Relaxed surfaces of Ni2ScSbO6 (R3)

Miller indices refer to the conventional cell with roughly a = 5.2 Å, c = 14.2 Å. A slab's termination, or an adsorbate's site, needn't be the most stable one. Unless it was free, the lattice is the bulk crystal's, which may come from another functional.

A (0001) slab (4 Ni, 12 O, 2 Sb and 2 Sc atoms), relaxed in r2SCAN with the first 11 atoms held:
20
Lattice="5.1595 0 0 -2.5797 4.4682 0 0 0 23.7058" pbc="T T F"
O 1.888 0.093 7.174
O 4.135 1.589 7.174
O 1.716 2.786 7.174
Sc 0 0 7.531
Ni 0 2.979 8.102
Sb 2.58 1.489 8.376
O 0.855 1.615 9.4
O -1.609 2.92 9.4
O 0.754 4.402 9.4
Ni 0 0 10.321
Sc 0 2.979 10.885
O 1.538 0.03 11.75
O 4.365 1.317 11.75
O 1.837 3.122 11.75
Ni 2.58 1.489 12.863
Sb 0 0 13.103
O 3.463 0.087 14.038
O 0.923 1.425 14.038
O 3.352 2.956 14.038
Ni 0 2.979 14.494

A (0001) slab with OH added as an adsorbate (1 H, 4 Ni, 13 O, 2 Sb and 2 Sc atoms, net moment 1 μB), relaxed in r2SCAN with the first 11 atoms held:
22
Lattice="5.1595 0 0 -2.5797 4.4682 0 0 0 23.7058" pbc="T T F"
Ni 0 2.979 6.669
O 3.464 0.091 7.115
O 0.927 1.423 7.115
O 3.348 2.954 7.115
Sb 0 0 8.05
Ni 2.58 1.489 8.29
O 1.53 0.013 9.395
O 4.384 1.319 9.395
O 1.826 3.137 9.395
Sc 0 2.979 10.321
Ni 0 0 10.885
O -1.596 2.892 11.833
O 0.766 4.394 11.816
O 0.866 1.635 11.884
Sb 2.636 1.46 12.891
Ni 0.053 2.939 13.052
O 4.246 1.522 14.026
O -0.65 4.408 13.993
O 1.732 2.77 14.055
Sc -2.526 4.415 14.862
O -2.486 4.418 16.721
H -0.001 0.315 17.597

A (0001) slab with OH added as an adsorbate (1 H, 4 Ni, 13 O, 2 Sb and 2 Sc atoms, net moment 1 μB), relaxed in r2SCAN with the first 11 atoms held:
22
Lattice="5.1595 0 0 -2.5797 4.4682 0 0 0 23.7058" pbc="T T F"
O 1.888 0.093 7.174
O 4.135 1.589 7.174
O 1.716 2.786 7.174
Sc 0 0 7.531
Ni 0 2.979 8.102
Sb 2.58 1.489 8.376
O 0.855 1.615 9.4
O -1.609 2.92 9.4
O 0.754 4.402 9.4
Ni 0 0 10.321
Sc 0 2.979 10.885
O 1.534 0.045 11.739
O 4.353 1.308 11.738
O 1.852 3.114 11.738
Ni 2.581 1.488 12.836
Sb 5.158 0 13.1
O 3.423 0.039 13.975
O 0.905 1.485 13.981
O 3.419 2.95 13.98
Ni -0.006 2.966 14.717
O 0.102 3.155 16.471
H -0.336 2.454 16.971

A (0001) slab (4 Ni, 12 O, 2 Sb and 2 Sc atoms), relaxed in r2SCAN with the first 11 atoms held:
20
Lattice="5.1595 0 0 -2.5797 4.4682 0 0 0 23.7058" pbc="T T F"
Ni 0 2.979 6.669
O 3.464 0.091 7.115
O 0.927 1.423 7.115
O 3.348 2.954 7.115
Sb 0 0 8.05
Ni 2.58 1.489 8.29
O 1.53 0.013 9.395
O 4.384 1.319 9.395
O 1.826 3.137 9.395
Sc 0 2.979 10.321
Ni 0 0 10.885
O 0.823 1.493 11.97
O -1.699 3.009 11.97
O 0.876 4.435 11.97
Sb 2.58 1.49 12.988
Ni 0 2.979 13.191
Sc 0 0 13.716
O 1.892 0.074 14.148
O 4.149 1.602 14.149
O 1.698 2.793 14.149

A (0001) slab (4 Ni, 12 O, 2 Sb and 2 Sc atoms), relaxed in HSE06+D4 with the first 11 atoms held:
20
Lattice="5.1595 0 0 -2.5797 4.4682 0 0 0 23.7058" pbc="T T F"
Ni 0 2.979 6.669
O 3.464 0.091 7.115
O 0.927 1.423 7.115
O 3.348 2.954 7.115
Sb 0 0 8.05
Ni 2.58 1.489 8.29
O 1.53 0.013 9.395
O 4.384 1.319 9.395
O 1.826 3.137 9.395
Sc 0 2.979 10.321
Ni 0 0 10.885
O 0.834 1.498 11.958
O -1.699 2.997 11.958
O 0.865 4.441 11.958
Sb 2.58 1.489 12.962
Ni 0 2.979 13.189
Sc 0 0 13.702
O 1.883 0.087 14.117
O 4.142 1.587 14.117
O 1.714 2.794 14.117

A (0001) slab with OH added as an adsorbate (1 H, 4 Ni, 13 O, 2 Sb and 2 Sc atoms, net moment 1 μB), relaxed in HSE06+D4 with the first 11 atoms held:
22
Lattice="5.1595 0 0 -2.5797 4.4682 0 0 0 23.7058" pbc="T T F"
Ni 0 2.979 6.669
O 3.464 0.091 7.115
O 0.927 1.423 7.115
O 3.348 2.954 7.115
Sb 0 0 8.05
Ni 2.58 1.489 8.29
O 1.53 0.013 9.395
O 4.384 1.319 9.395
O 1.826 3.137 9.395
Sc 0 2.979 10.321
Ni 0 0 10.885
O 0.754 4.392 11.841
O 0.867 1.667 11.934
O -1.577 2.884 11.862
Sb 2.65 1.463 12.883
Ni 0.066 2.943 13.058
O 4.253 1.524 14.021
O 1.743 2.767 14.049
O -0.631 4.388 13.977
Sc -2.515 4.412 14.831
O -2.471 4.415 16.679
H 0.012 0.308 17.553

A (11-23) slab (10 Ni, 30 O, 5 Sb and 5 Sc atoms, net moment 1.7 μB), relaxed in r2SCAN+U with the first 15 atoms held:
50
Lattice="5.5591 0 0 2.4073 8.6314 0 0 0 26.0207" pbc="T T F"
O 4.276 6.421 10.933
O 2.676 0.878 11.028
Ni 0.75 1.341 11.776
Sb 2.711 6.996 11.98
O 6.439 7.507 12.679
O 4.744 1.952 12.934
Ni 3.472 3.683 12.875
O 5.456 4.506 12.933
O 3.584 8.368 13.09
Sc 3.163 0.668 13.158
O 1.869 2.441 13.198
O 2.676 5.529 13.293
Ni 6.309 5.993 14.041
Sb 5.863 3.016 14.245
O 4.032 3.527 14.944
Sb 5.092 6.4 7.509
O 3.304 6.889 8.145
O 1.406 1.401 8.418
O 2.145 3.83 8.446
Ni 5.927 3.043 8.558
O 6.03 7.685 8.617
O 4.379 1.862 8.655
O 5.041 4.801 8.736
Sc 7.891 8.623 8.711
Ni 3.073 5.282 9.492
Sb 2.74 2.319 9.651
O 0.901 2.878 10.492
Ni 5.864 7.66 10.642
O 7.143 5.941 10.673
O 7.862 8.498 10.681
O 3.582 3.709 10.801
Sc 5.542 4.659 10.929
Ni 3.518 8.317 15.126
O 3.016 0.57 15.239
O 4.762 6.644 15.201
O 6.748 4.387 15.325
Sc 3.174 5.333 15.397
O 7.452 7.129 15.392
O 5.826 1.508 15.503
Ni 3.859 2.186 16.474
Sb 5.948 7.707 16.527
O 2.84 5.198 17.346
Ni 1.213 4.263 17.387
O 4.127 8.098 17.379
Sc 0.721 1.38 17.511
O 2.221 2.663 17.459
O 4.412 0.429 17.595
O 5.306 3.154 17.696
O 5.872 6.074 17.717
Ni 4.04 6.298 18.134

A (0001) slab (12 Ni, 36 O, 6 Sb and 6 Sc atoms), relaxed in r2SCAN+U with the first 20 atoms held:
60
Lattice="5.1735 0 0 0 8.9608 0 0 0 28.381" pbc="T T F"
Sc 0 2.987 12.139
Sc 2.587 7.467 12.139
O 1.531 0 13.062
O 4.408 1.326 13.062
O 1.821 3.155 13.062
O 4.118 4.48 13.062
O 1.822 5.806 13.062
O 4.408 7.635 13.062
Ni 2.587 1.493 13.967
Ni 0 5.974 13.967
Sb 0 0 14.389
Sb 2.587 4.48 14.389
O 3.454 0.134 15.339
O 0.975 1.422 15.339
O 3.331 2.925 15.339
O 0.868 4.614 15.339
O 3.562 5.903 15.339
O 0.744 7.405 15.339
Ni 0 2.987 16.242
Ni 2.587 7.467 16.242
Sc 2.6 4.509 7.761
O 1.884 0.128 8.342
O 4.178 1.606 8.301
O 1.749 2.912 8.345
O 4.422 4.556 8.334
O 4.345 7.239 8.331
O 1.581 5.982 8.388
Sc 0.001 8.952 8.864
Ni 5.17 3.005 9.316
Ni 2.602 7.454 9.281
Sb 2.619 1.548 9.514
Sb 5.145 5.931 9.594
O 0.857 1.5 10.488
O 0.894 7.498 10.494
O 3.497 8.944 10.473
O 3.526 2.92 10.602
O 0.742 4.439 10.619
O 3.447 6.088 10.61
Ni 2.587 4.48 11.596
Ni 0.004 0.004 11.679
Sc 2.587 1.495 16.926
Sc 5.173 5.972 16.925
O 4.429 1.642 17.722
O 1.537 3.015 17.723
O 4.38 4.304 17.723
O 1.842 6.122 17.722
O 4.124 7.495 17.722
O 1.795 8.785 17.722
Ni 0 0 18.84
Ni 2.586 4.481 18.841
Sb 0 2.987 19.072
Sb 2.587 7.467 19.071
O 0.771 1.483 20.013
O 3.485 3.071 20.013
O 0.917 4.407 20.013
O 3.358 5.963 20.013
O 0.899 7.552 20.013
O 3.504 8.887 20.013
Ni 2.587 1.493 20.486
Ni 0 5.974 20.485

A (2-1-13) slab (10 Ni, 30 O, 5 Sb and 5 Sc atoms), relaxed in r2SCAN+U with the first 15 atoms held:
50
Lattice="5.5591 0 0 2.4073 8.6314 0 0 0 25.9421" pbc="T T F"
O 1.932 0.873 10.911
O 2.84 3.933 11.005
Sc 4.825 3.306 11.697
Ni 5.135 6.32 11.98
O 7.119 5.767 12.592
O 0.135 0.136 12.846
O 0.848 2.69 12.846
Sb 1.967 1.002 12.875
O 3.532 2.18 13.068
Ni 2.413 3.978 13.079
O 4.339 4.853 13.176
O 5.247 7.913 13.27
Sc 7.233 7.286 13.962
Ni 5.135 1.669 14.245
O 1.56 1.116 14.856
Ni 2.932 6.776 7.824
O 4.726 6.432 8.106
O 3.403 0.791 8.299
O 4.071 3.348 8.289
O 1.088 2.843 8.443
Sb 5.104 1.71 8.52
Ni 5.556 4.654 8.528
O 2.909 8.587 8.638
O 1.823 5.564 8.669
Sc 4.939 7.954 9.356
Ni 2.677 2.421 9.539
O 4.748 1.735 10.444
O 5.698 4.776 10.6
Sb 1.966 5.644 10.599
O 6.427 7.349 10.64
O 3.537 6.823 10.819
Ni 2.475 8.582 10.822
O 2.511 4.078 15.126
Sb 4.332 4.881 15.139
O 5.848 6.145 15.316
Ni 4.83 7.984 15.259
O 4.326 0.205 15.395
O 3.196 6.68 15.406
O 5.217 3.195 15.542
Sc 1.71 2.541 16.483
Ni 1.721 5.405 16.451
O 3.99 4.981 17.181
Sb 4.326 0.416 17.313
O 4.976 8.201 17.307
O 3.361 2.064 17.616
Ni 4.935 3.278 17.594
O 1.139 4.069 17.631
Sc 3.694 6.847 17.616
O 5.897 1.44 17.671
O 7.419 7.371 18.003

A (12-35) slab (16 Ni, 48 O, 8 Sb and 8 Sc atoms, net moment 1.8 μB), relaxed in r2SCAN+U with the first 31 atoms held:
80
Lattice="5.5591 0 0 2.4073 13.4745 0 0 0 26.012" pbc="T T F"
O 3.999 10.727 10.781
O 3.287 7.652 11.048
O 6.684 11.254 10.96
Ni 3.158 1.422 11.193
Sc 2.418 9.5 11.218
O 5.991 8.57 11.308
O 2.305 4.736 11.803
Ni 5.879 3.916 11.883
Sb 5.119 11.997 11.895
O 5.084 5.806 11.985
O 1.592 2.219 12.232
O 4.276 2.745 12.411
O 3.287 12.618 12.498
Ni 3.158 6.388 12.644
Sc 5.57 0.991 12.668
O 3.584 0.061 12.759
Sb 2.711 3.488 13.346
Ni 5.879 8.881 13.334
O 2.305 9.702 13.253
O 5.084 10.772 13.435
O 1.592 7.185 13.683
O 0.88 4.11 13.949
O 4.276 7.711 13.861
Sc 5.57 5.957 14.119
Ni 3.158 11.354 14.095
O 3.584 5.027 14.209
O 5.456 1.194 14.704
Ni 3.472 0.373 14.785
Sb 2.711 8.454 14.796
O 2.676 2.263 14.886
O 7.151 12.151 15.134
O 4.52 3.328 7.544
Sb 1.945 10.685 7.57
Ni 2.723 2.554 7.78
O 1.847 4.173 7.773
O 3.783 0.936 7.865
O 1.216 1.406 8.044
O 5.716 11.285 8.111
Ni 5.571 4.81 8.344
Sc 4.741 13.059 8.389
O 2.88 12.138 8.457
Sb 5.129 2.028 8.924
O 4.645 8.302 8.935
Ni 2.779 7.53 9.069
O 1.902 9.36 9.064
O 4.023 5.776 9.263
O 1.148 6.299 9.414
O 3.302 2.685 9.71
Sc 2.427 4.544 9.708
Ni 5.523 9.917 9.696
O 5.962 3.566 9.911
Sb 5.141 7.047 10.378
Ni 2.712 12.42 10.443
O 4.71 13.257 10.377
O 5.087 0.823 10.507
O 4.298 12.701 15.241
O 6.467 9.092 15.434
Sc 5.552 10.902 15.529
Ni 0.707 2.848 15.578
O 3.59 9.983 15.657
O 5.395 6.268 16.117
Sb 2.777 13.393 16.244
Ni 3.441 5.341 16.251
O 2.643 7.198 16.329
O 4.755 3.632 16.712
Sc 3.107 2.348 16.869
O 1.84 4.151 16.88
O 4.11 0.56 17.016
O 1.291 1.435 17.066
Ni 6.301 8.171 17.198
O 5.23 11.15 17.482
Sb 5.837 5.149 17.609
Ni 3.602 10.226 17.713
O 2.69 12.087 17.739
O 4.628 8.658 18.057
Ni 6.411 12.356 18.085
Sc 3.135 7.421 18.336
O 2.133 9.185 18.259
O 4.101 5.543 18.367
O 1.239 6.458 18.599

A (11-20) slab (8 Ni, 24 O, 4 Sb and 4 Sc atoms), relaxed in r2SCAN+U with the first 16 atoms held:
40
Lattice="5.5591 0 0 0.7445 7.5575 0 0 0 24.6915" pbc="T T F"
O 2.305 3.438 10.327
O 0.88 5.674 10.327
Ni 0.006 0.004 11.093
Sc 2.418 1.54 11.093
Ni 5.879 3.745 11.093
Sb 2.711 5.269 11.093
O 2.676 7.091 11.837
O 0.432 1.888 11.96
O 4.276 4.58 12.068
O 1.592 4.556 12.624
O 3.287 1.895 12.914
O 5.456 7.216 12.914
Sb 5.119 1.49 13.679
Ni 3.158 3.782 13.679
Sc 5.57 5.319 13.679
Ni 3.472 7.524 13.679
O 1.62 4.559 7.521
O 3.27 1.877 7.771
O 5.414 7.221 7.775
Sc 5.763 5.284 8.432
Ni 3.013 3.742 8.46
Sb 4.986 1.434 8.566
Ni 3.506 7.512 8.56
O 5.062 3.304 9.169
O 1.104 0.814 9.411
O 3.577 5.664 9.358
O 3.981 0.744 10.117
O 5.076 3.329 14.384
O 3.573 5.673 14.46
O 1.141 0.782 14.612
O 4 0.785 15.22
O 2.245 3.471 15.541
O 0.836 5.641 15.651
Sb 2.782 5.308 16.194
Ni 0.036 0.055 16.255
Sc 2.245 1.538 16.264
Ni 5.662 3.658 16.288
O 0.467 1.879 16.989
O 2.627 7.079 16.957
O 4.143 4.514 17.221

A (12-38) slab (18 Ni, 54 O, 9 Sb and 9 Sc atoms), relaxed in r2SCAN+U with the first 34 atoms held:
90
Lattice="7.594 0 0 0.545 11.7332 0 0 0 25.925" pbc="T T F"
O 6.536 2.512 10.959
Ni 0.779 1.609 11.109
Ni 4.619 1.634 11.157
O 0.815 11.364 11.317
O 1.711 3.518 11.434
O 1.997 8.849 11.61
O 2.753 1.107 11.795
Sc 2.86 10.843 11.921
Sb 6.599 10.808 11.856
O 4.737 10.027 12.018
O 3.011 6.098 12.179
Ni 4.849 5.194 12.329
Ni 1.094 5.22 12.377
O 4.34 3.216 12.537
O 5.78 7.104 12.653
O 5.522 0.701 12.83
O 6.823 4.693 13.014
Sb 2.53 2.66 13.076
Sc 6.385 2.695 13.141
O 0.668 1.879 13.238
O 7.081 9.683 13.398
Ni 1.324 8.78 13.548
Ni 5.164 8.805 13.596
O 0.815 6.801 13.757
O 2.256 10.689 13.873
O 1.997 4.287 14.049
O 3.298 8.278 14.234
Sb 6.599 6.246 14.296
Sc 2.86 6.281 14.361
O 4.737 5.465 14.458
O 3.011 1.535 14.618
Ni 4.849 0.632 14.768
Ni 1.094 0.657 14.816
O 4.885 10.387 14.976
O 2.879 1.495 6.982
Ni 4.234 2.654 7.57
O 5.115 4.497 7.857
O 4.708 11.039 7.986
O 6.064 2.019 8.084
O 1.011 11.154 8.095
Sb 2.306 0.191 8.284
Sc 6.062 0.091 8.35
O 6.372 6.879 8.617
Ni 4.67 6.109 8.84
Ni 0.569 6.218 8.8
O 0.289 4.247 8.906
O 1.556 8.003 9.029
O 1.577 1.664 9.316
O 2.817 5.638 9.287
Sb 6.087 3.62 9.361
Sc 2.191 3.629 9.529
O 4.135 2.845 9.598
Ni 1.127 9.791 9.823
Ni 4.793 9.891 9.795
O 2.976 10.65 9.807
O 4.32 7.753 9.97
O 5.847 11.726 10.233
O 5.526 5.226 10.441
O 6.78 9.332 10.426
Sb 2.491 7.229 10.581
Sc 6.378 7.309 10.674
O 0.649 6.396 10.844
O 5.755 2.525 15.104
O 6.071 7.859 15.276
O 6.803 0.169 15.499
Sb 3.089 9.812 15.562
Sc 6.902 9.89 15.597
O 1.198 9.068 15.678
O 7.103 5.083 15.795
Ni 1.333 4.189 15.999
Ni 5.166 4.224 16.015
O 0.839 2.249 16.238
O 2.264 6.12 16.36
O 2.61 11.481 16.451
Sc 2.825 1.593 16.663
O 3.32 3.666 16.746
Sb 6.593 1.741 16.812
O 4.683 0.907 16.986
Ni 1.479 7.819 17.132
O 3.446 8.616 17.074
Ni 5.48 7.883 17.243
O 6.206 9.648 17.436
O 4.926 5.976 17.516
O 6.07 3.421 17.636
O 7.377 7.206 17.826
Sb 3.056 5.208 17.95
Sc 6.971 5.303 17.855
O 1.193 4.478 18.147
Ni 6.04 11.285 18.184
O 6.934 0.709 18.385

A (10-14) slab (8 Ni, 24 O, 4 Sb and 4 Sc atoms), relaxed in r2SCAN+U with the first 18 atoms held:
40
Lattice="5.1735 0 0 0 7.594 0 0 0 25.8676" pbc="T T F"
O 4.408 6.278 10.937
O 0.868 2.466 11.012
Ni 0 0.549 11.251
Ni 0 4.304 11.305
Sb 2.587 1.985 11.841
Sc 2.587 5.84 11.768
O 1.822 0.123 12.067
O 3.331 3.795 12.055
O 4.118 1.166 12.885
O 0.975 4.977 12.982
O 1.821 2.208 13.704
O 3.454 5.991 13.778
Ni 2.587 4.074 14.018
Ni 2.587 0.234 14.072
Sc 0 1.77 14.534
Sb 0 5.509 14.608
O 4.408 3.647 14.833
O 0.744 7.319 14.821
O 0.979 5.405 7.559
O 1.962 2.579 8.278
O 3.413 6.574 8.322
Ni 2.504 4.607 8.486
Ni 2.553 0.686 8.682
Sc 0.232 2.415 9.02
Sb 5.133 6.028 9.005
O 0.681 0.308 9.263
O 4.352 4.15 9.326
O 1.507 5.21 10.211
O 3.585 1.43 10.265
O 3.567 0.928 15.738
O 1.482 4.662 15.724
O 4.419 5.695 16.544
O 0.877 1.941 16.708
Ni 5 3.659 16.765
Ni 5.159 0.056 16.855
Sc 2.591 5.367 17.193
Sb 2.663 1.4 17.397
O 3.186 3.352 17.615
O 1.767 7.161 17.597
O 4.089 0.736 18.434

A (01-12) slab (6 Ni, 18 O, 3 Sb and 3 Sc atoms), relaxed in r2SCAN+U with the first 10 atoms held:
30
Lattice="5.1735 0 0 0 5.5591 0 0 0 24.819" pbc="T T F"
O 0.744 2.676 11.229
O 1.822 5.456 11.354
Ni 0 0.75 11.699
Ni 2.587 3.472 11.662
O 3.562 1.869 12.496
O 4.118 4.744 12.472
Sb 2.587 0.304 13.185
Sc 0 3.163 13.235
O 0.868 1.177 13.583
O 1.821 4.032 13.59
O 3.372 4.932 7.608
O 4.286 2.228 7.668
Ni 5.004 0.275 7.975
Ni 2.642 3.2 8.009
O 1.525 1.624 8.604
O 0.986 4.268 8.655
Sc 2.582 0.042 9.403
Sb 5.158 2.706 9.377
O 4.442 0.849 9.863
O 3.442 3.575 9.868
O 3.358 0.276 15.004
O 4.41 3.051 15.149
Ni 0.041 1.081 15.465
Ni 2.551 3.87 15.493
O 1.539 2.312 16.321
O 0.982 5.037 16.299
Sc 2.702 0.699 16.887
Sb 5.094 3.447 16.986
O 3.402 4.376 17.348
O 4.376 1.622 17.401

A (10-17) slab (12 Ni, 36 O, 6 Sb and 6 Sc atoms), relaxed in r2SCAN+U with the first 24 atoms held:
60
Lattice="5.1735 0 0 -2.5868 11.4575 0 0 0 26.7265" pbc="T T F"
O 1.822 6.348 11.4
Ni 0 2.853 11.486
O 0.868 0.998 11.644
Sc 2.587 4.455 11.563
O -1.056 7.558 11.943
O 3.331 2.54 12.335
Ni 2.587 10.654 12.339
O 1.821 8.768 12.485
Sb 2.587 0.731 12.565
O 0.975 3.911 12.95
O -0.765 10.436 13.234
Ni 2.587 6.941 13.319
Sc 0 8.543 13.397
O 3.454 5.086 13.478
O 4.118 0.189 13.776
Ni 2.587 3.284 14.173
O 0.744 6.628 14.169
O 1.821 1.398 14.319
Sb 0 4.82 14.399
O -1.611 7.999 14.784
O 4.408 3.067 15.067
Sc 0 1.173 15.23
Ni 0 11.029 15.152
O 0.868 9.174 15.311
O 0.987 2.811 7.647
O 3.459 4.141 8.044
Ni 2.614 5.812 8.245
Ni 2.556 2.376 8.707
O 0.773 5.686 8.661
Sb 0.026 3.889 8.868
O 2.006 0.398 8.958
O 3.48 7.181 9.262
O 4.357 2.167 9.65
Sc 0.267 0.471 9.716
O 0.87 8.456 9.839
Ni 0 10.181 9.814
O 1.537 3.374 10.224
Ni -0.014 6.605 10.294
O -1.878 9.921 10.461
O -0.766 4.653 10.664
Sb 2.559 8.084 10.699
O 1.01 11.251 11.184
O 1.492 4.253 15.649
Ni -0.004 7.368 15.954
O -0.731 5.461 16.219
O -1.695 10.675 16.184
Sb 2.581 8.809 16.328
O 3.471 0.581 16.678
Ni -0.16 3.601 16.95
Sc 2.595 5.302 16.885
O 1.758 7.084 16.877
O 0.859 1.938 17.227
O -1.008 8.316 17.418
Sc -0.109 10.031 17.776
O 3.148 3.563 17.856
O 1.805 9.701 17.939
Ni 5.115 0.178 17.953
Sb 2.621 1.678 18.137
O 1.697 0.058 18.844
O 4.106 1.332 19.226

A (11-26) slab (12 Ni, 36 O, 6 Sb and 6 Sc atoms), relaxed in r2SCAN+U with the first 29 atoms held:
60
Lattice="7.594 0 0 -3.5245 8.2386 0 0 0 26.286" pbc="T T F"
O 4.192 6.667 10.729
Sc 2.315 7.488 10.754
O 6.278 1.244 10.924
O 5.235 3.682 10.924
O 1.452 0.689 11.888
O 0.27 3.219 11.971
O -1.058 6.122 12.043
Ni 0.779 5.207 12.058
Ni 4.619 5.225 12.109
Sb 6.054 2.59 12.421
O 4.192 1.794 12.466
Sc 2.315 2.615 12.491
O 2.753 4.609 12.661
O 1.711 7.047 12.661
O 5.522 4.054 13.625
O 4.34 6.585 13.708
Ni 0.779 0.333 13.795
Ni 4.619 0.352 13.846
O 6.536 1.249 13.78
O 0.668 5.159 14.203
Sc -1.209 5.98 14.228
Sb 2.53 5.955 14.158
O 1.711 2.174 14.398
O -0.771 7.974 14.399
O 4.34 1.711 15.445
O 1.997 7.42 15.362
Ni 4.849 3.699 15.532
O 3.011 4.615 15.517
Ni 1.094 3.717 15.583
O 1.303 5.204 7.494
O 3.901 4.547 8.565
Ni 0.717 6.7 8.654
Ni 4.16 6.783 8.687
O 2.428 7.564 8.745
Sb 1.966 4.179 8.93
O 0.119 3.283 9.026
Sc -1.68 4.226 9.09
O -1.249 6.121 9.117
O 1.116 0.25 9.187
O 2.475 2.715 10.21
O 1.447 5.532 10.246
O 0.263 8.127 10.232
Ni 0.552 1.811 10.285
Ni 4.243 1.791 10.426
Sb -1.553 7.487 10.622
Sc 6.401 1.134 15.789
Sb 2.525 1.082 15.957
O 0.622 0.311 16.078
O -1.899 5.59 16.094
O -0.769 3.091 16.24
O 2.06 2.613 17.05
Ni 1.241 6.965 17.212
O -0.477 7.958 17.234
O 0.772 5.012 17.311
Ni -2.527 7.058 17.441
Sc 2.915 4.519 17.584
Sb -1.142 4.581 17.583
O 4.735 3.629 17.673
O 3.097 6.469 17.788
O -1.591 5.891 18.838

A (3-2-15) slab (16 Ni, 48 O, 8 Sb and 8 Sc atoms), relaxed in r2SCAN+U with the first 31 atoms held:
80
Lattice="5.5591 0 0 2.4073 13.4745 0 0 0 26.1739" pbc="T T F"
O 3.532 6.737 10.914
O 7.119 10.353 11.047
Sc 4.825 3.111 11.203
Ni 2.413 8.508 11.227
O 4.339 9.353 11.47
O 2.543 13.268 11.803
Sb 1.967 0.642 11.977
Ni 5.135 6.035 11.988
O 5.247 12.355 12.077
O 0.848 2.311 12.232
O 3.532 1.771 12.365
O 1.56 5.387 12.498
Ni 2.413 3.542 12.678
Sc 7.233 11.619 12.654
O 4.339 4.388 12.92
O 2.543 8.302 13.253
Ni 5.135 1.069 13.439
Sb 4.374 9.15 13.428
O 5.247 7.389 13.528
O 3.255 10.82 13.682
O 5.939 10.28 13.815
O 1.56 0.421 13.949
Sc 1.674 6.653 14.105
Ni 4.821 12.05 14.129
O 6.747 12.896 14.371
O 2.543 3.336 14.704
Sb 4.374 4.184 14.878
Ni 1.983 9.578 14.89
O 5.247 2.423 14.979
O 3.255 5.854 15.133
O 5.939 5.314 15.266
O 3.39 1.192 7.397
O 0.509 0.376 7.706
Sb 5.116 2.073 7.789
O 4.078 3.728 7.783
O 1.081 3.244 7.898
Ni 2.937 7.132 7.94
O 4.733 6.794 8.155
Ni 5.566 4.971 8.29
Sc 4.792 13.289 8.355
O 1.819 5.845 8.607
Ni 2.688 2.708 8.888
O 5.718 9.723 8.865
O 2.873 8.796 9.042
Sb 1.914 10.528 9.134
O 6.392 12.239 9.22
O 3.519 11.681 9.354
O 4.696 1.79 9.679
Sc 4.902 8.026 9.69
Ni 2.405 13.434 9.77
O 1.925 0.875 10.005
O 5.691 4.754 10.347
Sb 1.958 5.602 10.535
Ni 5.095 10.989 10.511
O 2.841 3.853 10.581
O 6.42 7.295 10.821
O 3.972 8.907 15.406
Ni 4.822 7.103 15.53
Sc 1.716 1.674 15.689
O 6.731 7.935 15.769
O 4.949 11.8 16.105
Ni 1.858 4.48 16.312
O 2.104 10.859 16.392
Sb 6.791 12.644 16.369
O 3.317 0.888 16.67
O 0.406 0.314 16.753
O 3.949 3.959 16.903
Ni 4.919 2.086 16.965
O 1.113 2.933 17.183
Sc 4.119 10.17 17.2
O 5.072 6.843 17.614
Sb 6.795 7.841 17.685
Ni 4.395 12.905 17.746
O 2.037 6.059 18.008
Sc 3.881 5.472 18.098
O 5.759 9.376 18.215
O 2.762 8.815 18.265
O 6.32 12.355 18.261
Ni 7.303 10.673 18.43
O 3.516 11.441 18.597

A (01-11) slab (16 Ni, 48 O, 8 Sb and 8 Sc atoms), relaxed in r2SCAN+U with the first 30 atoms held:
80
Lattice="5.1735 0 0 -2.5868 14.7619 0 0 0 26.124" pbc="T T F"
O 3.331 0.388 11.046
O 0.975 5.306 11.055
Ni 0 1.268 11.261
Sc 2.587 6.746 11.438
O -0.766 7.677 11.559
O 1.531 2.705 11.719
O 1.822 12.496 11.879
Ni 0 13.409 11.993
Sb 0 3.97 12.122
O 3.454 4.915 12.283
O 0.744 9.776 12.469
O -1.611 14.694 12.478
Ni 2.587 10.656 12.684
Sc 2.587 1.372 12.861
O 4.408 2.303 12.982
O -1.056 12.093 13.142
O 1.822 7.122 13.302
Ni 0 8.035 13.416
Sb 2.587 13.358 13.545
O 0.868 14.303 13.706
O 0.744 4.402 13.892
O -1.611 9.32 13.901
Ni 2.587 5.282 14.107
Sc 0 10.76 14.285
O 1.821 11.691 14.405
O -1.056 6.719 14.565
O 1.822 1.748 14.725
Ni 0 2.661 14.839
Sb 2.587 7.984 14.968
O 0.868 8.929 15.129
O 3.997 4.203 7.352
O -0.832 13.826 7.676
O 1.167 6.38 7.823
Ni -2.535 14.598 7.93
Sb 2.525 5.141 8.056
O 3.738 1.166 8.166
O -1.794 11.056 8.38
Ni -0.149 12.001 8.539
Sc -0.249 2.79 8.592
O 1.626 3.612 8.785
O 1.472 13.365 8.857
O -0.807 8.473 9.072
Ni 2.668 9.441 9.193
Sb 0.009 14.72 9.235
O 0.892 0.976 9.392
O 0.987 10.652 9.6
O 3.413 5.703 9.678
Ni 0.058 6.717 9.656
Sc 2.602 12.069 9.983
O -0.777 13.089 10.189
O 1.568 8.078 10.25
O 4.355 3.09 10.465
Ni 2.554 4.005 10.641
Sb -0.009 9.321 10.662
O -1.722 10.285 10.927
O 3.543 3.911 15.334
O -1.841 13.786 15.318
Ni 0.003 14.695 15.523
Sc -0.03 5.41 15.724
O 1.824 6.363 15.871
O 4.12 1.313 16.016
O -0.83 11.105 16.15
Ni 2.532 12.075 16.245
Sb 2.571 2.572 16.471
O 0.87 3.605 16.598
O 3.493 8.397 16.719
O 0.937 13.339 16.776
Sc -2.513 14.717 17.032
Ni 0.181 9.171 17.051
O 1.74 0.923 17.207
O 1.521 10.768 17.368
O -0.809 5.724 17.539
Ni 2.721 6.692 17.615
Sb -0.129 11.961 17.773
O -1.8 12.946 17.968
Ni -0.354 3.989 18.08
O 3.294 3 18.196
O 1.429 8.018 18.297
Sc 2.679 9.482 18.274
O -0.673 10.292 18.74
